Relaxed surfaces of TiAlCo2 (Fm-3m)

Miller indices refer to the conventional cell with roughly a = 5.8 Å. A slab's termination, or an adsorbate's site, needn't be the most stable one. Unless it was free, the lattice is the bulk crystal's, which may come from another functional.

A (110) slab (6 Al, 12 Co and 6 Ti atoms), relaxed in r2SCAN:
24
Lattice="4.1602 0 0 0 5.6913 0 0 0 25.1006" pbc="T T F"
Al 2.08 0 7.314
Co 0 1.381 7.443
Ti 2.08 2.846 7.38
Co 0 4.31 7.443
Ti 0 0 9.429
Co 2.08 1.433 9.427
Al 0 2.846 9.423
Co 2.08 4.258 9.427
Al 2.08 0 11.512
Co 0 1.426 11.509
Ti 2.08 2.846 11.512
Co 0 4.265 11.509
Ti 0 0 13.589
Co 2.08 1.419 13.591
Al 0 2.846 13.588
Co 2.08 4.272 13.591
Al 2.08 0 15.677
Co 0 1.413 15.673
Ti 2.08 2.846 15.671
Co 0 4.279 15.673
Ti 0 0 17.721
Co 2.08 1.465 17.658
Co 2.08 4.227 17.658
Al 0 2.846 17.787

A (110) slab with H added as an adsorbate (12 Al, 24 Co, 1 H and 12 Ti atoms), relaxed in r2SCAN with the first 24 atoms held:
49
Lattice="4.1602 5.6913 0 -4.1602 5.6913 0 0 0 25.1006" pbc="T T F"
Ti -2.08 2.846 6.13
Ti 2.08 2.846 6.13
Al -2.08 5.691 6.064
Al 2.08 5.691 6.064
Co 0 1.381 6.193
Co 0 4.31 6.193
Co 0 7.072 6.193
Co 0 10.001 6.193
Ti 0 0 8.179
Al 0 2.846 8.173
Co -2.08 4.258 8.177
Co 2.08 4.258 8.177
Ti 0 5.691 8.179
Co -2.08 7.124 8.177
Co 2.08 7.124 8.177
Al 0 8.537 8.173
Co 0 1.426 10.259
Ti -2.08 2.846 10.262
Ti 2.08 2.846 10.262
Co 0 4.265 10.259
Al -2.08 5.691 10.262
Al 2.08 5.691 10.262
Co 0 7.117 10.259
Co 0 9.956 10.259
Al 0 2.846 12.342
Co -2.08 4.271 12.336
Co 2.08 4.274 12.341
Ti 0.002 5.691 12.339
Ti 4.158 5.691 12.339
Co -2.08 7.111 12.336
Co 2.08 7.109 12.341
Al 0 8.537 12.342
Co 0.005 1.41 14.433
Ti 2.08 2.851 14.417
Co -0.005 4.281 14.433
Al -2.08 5.691 14.404
Al 2.08 5.691 14.434
Co -0.005 7.102 14.433
Ti 2.08 8.532 14.417
Co 0.005 9.973 14.433
Co -2.08 4.225 16.414
Co 2.08 4.233 16.418
Co 2.08 7.15 16.418
Co -2.08 7.159 16.413
Al 0 2.846 16.545
Ti 0.002 5.692 16.493
Ti 4.158 5.692 16.493
Al 0 8.537 16.545
H -2.08 5.692 17.333

A (110) slab with N added as an adsorbate (12 Al, 24 Co, 1 N and 12 Ti atoms), relaxed in r2SCAN with the first 24 atoms held:
49
Lattice="4.1602 5.6913 0 -4.1602 5.6913 0 0 0 25.1006" pbc="T T F"
Ti -2.08 2.846 6.13
Ti 2.08 2.846 6.13
Al -2.08 5.691 6.064
Al 2.08 5.691 6.064
Co 0 1.381 6.193
Co 0 4.31 6.193
Co 0 7.072 6.193
Co 0 10.001 6.193
Ti 0 0 8.179
Al 0 2.846 8.173
Co -2.08 4.258 8.177
Co 2.08 4.258 8.177
Ti 0 5.691 8.179
Co -2.08 7.124 8.177
Co 2.08 7.124 8.177
Al 0 8.537 8.173
Co 0 1.426 10.259
Ti -2.08 2.846 10.262
Ti 2.08 2.846 10.262
Co 0 4.265 10.259
Al -2.08 5.691 10.262
Al 2.08 5.691 10.262
Co 0 7.117 10.259
Co 0 9.956 10.259
Al 0 2.845 12.34
Co -2.08 4.284 12.332
Co 2.08 4.267 12.337
Ti 0.003 5.691 12.34
Ti 4.158 5.691 12.34
Co -2.08 7.098 12.331
Co 2.08 7.115 12.337
Al 0 8.536 12.34
Co -0.029 1.401 14.428
Ti -2.08 2.886 14.414
Co 0.029 4.288 14.428
Al -2.08 5.691 14.449
Al 2.08 5.691 14.408
Co 0.029 7.093 14.428
Ti -2.08 8.495 14.414
Co -0.029 9.98 14.428
Co 2.08 4.001 16.424
Co -2.08 4.285 16.442
Co -2.08 7.095 16.442
Co 2.08 7.38 16.424
Al 0 2.844 16.486
Ti 0.105 5.69 16.54
Ti 4.055 5.69 16.54
Al 0 8.536 16.486
N 2.08 5.69 17.083
